Relaxed structures: VMo5Ge2

One point defect at a time was put into VMo5Ge2: V-on-Mo antisite (next to 4 Ge, 8 Mo and 2 V); O interstitial. The perfect cell has 32 atoms. Its lattice was held, and the atoms relaxed.

A neutral V-on-Mo antisite (next to 4 Ge, 8 Mo and 2 V) in VMo5Ge2 (P-4m2), 32-atom cell, relaxed in r2SCAN:
32
Lattice="-4.9238 -4.9238 -4.852 4.9238 4.9238 -4.852 4.9238 -4.9238 4.852" pbc="T T T"
Mo 0.005 0.001 -7.278
Mo -1.23 -2.464 -6.065
Mo 1.23 -2.458 -6.067
Ge 2.462 0.015 -6.066
V 0.001 -0.003 -4.85
V 4.922 -0.003 -4.85
Ge -0.026 -2.479 -3.664
Ge 4.95 -2.479 -3.664
Ge 4.93 2.462 -3.664
Mo 2.462 -6.152 -3.637
Mo -2.462 -6.118 -3.634
V -2.462 -3.693 -3.634
Mo 2.462 -3.693 -3.636
Mo 2.462 -1.228 -3.636
Mo 2.462 1.227 -3.636
Mo -0.005 -4.922 -2.426
Mo 0.002 -0.003 -2.428
Mo 4.922 -0.003 -2.428
Mo -1.23 -7.382 -1.215
Mo 1.23 -7.388 -1.213
Ge 2.462 -4.924 -1.182
Mo -1.23 -2.464 -1.221
Mo 1.231 -2.458 -1.218
Mo 3.693 -2.458 -1.218
Mo 6.154 -2.464 -1.221
Ge 2.462 0.018 -1.157
Ge 7.386 0 -1.196
V 0.002 0 0
V 4.921 0 0
Mo 2.462 -6.19 1.216
Mo 2.462 -3.695 1.216
Ge 4.917 -2.461 1.188

A neutral V-on-Mo antisite (next to 4 Ge, 8 Mo and 2 V) in VMo5Ge2 (P-4m2), 32-atom cell, relaxed in PBEsol:
32
Lattice="-4.8989 -4.8989 -4.8223 4.8989 4.8989 -4.8223 4.8989 -4.8989 4.8223" pbc="T T T"
Mo 0.004 0.001 -7.234
Mo -1.224 -2.451 -6.029
Mo 1.224 -2.445 -6.03
Ge 2.449 0.016 -6.028
V 0.001 -0.003 -4.821
V 4.898 -0.003 -4.821
Mo -2.449 -6.087 -3.611
Mo 2.449 -6.121 -3.613
V -2.449 -3.674 -3.611
Mo 2.449 -3.674 -3.613
Ge -0.026 -2.467 -3.642
Ge 4.925 -2.467 -3.642
Mo 2.449 -1.222 -3.613
Mo 2.449 1.222 -3.613
Ge 4.905 2.45 -3.642
Mo -0.004 -4.898 -2.411
Mo 0.001 -0.004 -2.413
Mo 4.898 -0.004 -2.413
Mo -1.224 -7.344 -1.208
Mo 1.224 -7.35 -1.207
Ge 2.449 -4.899 -1.174
Mo -1.224 -2.452 -1.214
Mo 6.123 -2.452 -1.214
Mo 1.225 -2.445 -1.211
Mo 3.674 -2.445 -1.211
Ge 2.449 0.019 -1.15
Ge 7.348 0 -1.188
V 0.002 0 0
V 4.897 0 0
Mo 2.449 -6.16 1.209
Mo 2.449 -3.676 1.209
Ge 4.892 -2.449 1.18

A neutral O interstitial in VMo5Ge2 (P-4m2), 32-atom cell, relaxed in r2SCAN:
33
Lattice="-4.9238 -4.9238 -4.852 4.9238 4.9238 -4.852 4.9238 -4.9238 4.852" pbc="T T T"
Mo 0.023 0.014 -7.315
Mo -1.194 -2.462 -6.069
Mo 1.26 -2.462 -6.115
Ge 2.499 -0.056 -6.095
V 0.057 0.019 -4.889
O 2.506 2.456 -4.889
Ge 0.084 -2.462 -3.767
Ge 4.916 -2.462 -3.764
Mo -2.425 -3.693 -3.709
Mo 2.5 -3.683 -3.665
Mo 2.5 -1.24 -3.665
Ge 5.017 2.462 -3.683
Mo 2.496 -6.093 -3.447
Mo 2.496 1.167 -3.441
Mo 0.051 -4.909 -2.463
Mo 0.052 -0.014 -2.463
Mo 4.947 -0.014 -2.463
Mo -1.13 -2.459 -1.485
Mo 6.13 -2.458 -1.479
Mo -1.186 -7.386 -1.261
Mo 1.277 -2.462 -1.261
Mo 3.72 -2.462 -1.261
Mo 1.267 -7.386 -1.215
Ge 2.499 -4.878 -1.162
Ge 2.499 -0.047 -1.159
Ge 7.423 0.055 -1.242
V 0.018 -4.904 -0.037
V 0.018 -0.019 -0.036
V 4.98 -0.019 -0.037
Mo 2.499 -6.153 1.141
Mo 2.5 -3.701 1.188
Ge 4.906 -2.462 1.168
Mo 2.5 -1.223 1.189

A neutral O interstitial in VMo5Ge2 (P-4m2), 32-atom cell, relaxed in PBEsol:
33
Lattice="-4.8989 -4.8989 -4.8223 4.8989 4.8989 -4.8223 4.8989 -4.8989 4.8223" pbc="T T T"
Mo 0.024 0.013 -7.27
Mo 1.256 -2.45 -6.08
Ge 2.487 -0.048 -6.053
Mo -1.188 -2.449 -6.031
V 0.057 0.02 -4.859
O 2.492 2.444 -4.859
Mo -2.413 -3.674 -3.687
Ge 0.084 -2.449 -3.744
Ge 4.891 -2.449 -3.74
Ge 4.984 2.45 -3.665
Mo 2.487 -3.662 -3.642
Mo 2.487 -1.237 -3.642
Mo 2.484 -6.063 -3.424
Mo 2.484 1.162 -3.42
Mo 0.05 -4.886 -2.448
Mo 0.05 -0.013 -2.448
Mo 4.923 -0.013 -2.448
Mo -1.125 -2.447 -1.476
Mo 6.1 -2.446 -1.471
Mo -1.182 -7.349 -1.256
Mo 1.274 -2.45 -1.254
Mo 3.699 -2.45 -1.253
Mo 1.261 -7.348 -1.207
Ge 2.487 -4.853 -1.155
Ge 2.487 -0.046 -1.152
Ge 7.385 0.047 -1.23
V 0.017 -4.879 -0.037
V 0.018 -0.02 -0.036
V 4.955 -0.019 -0.037
Mo 2.486 -6.122 1.134
Mo 2.487 -3.68 1.183
Ge 4.889 -2.449 1.157
Mo 2.487 -1.219 1.184
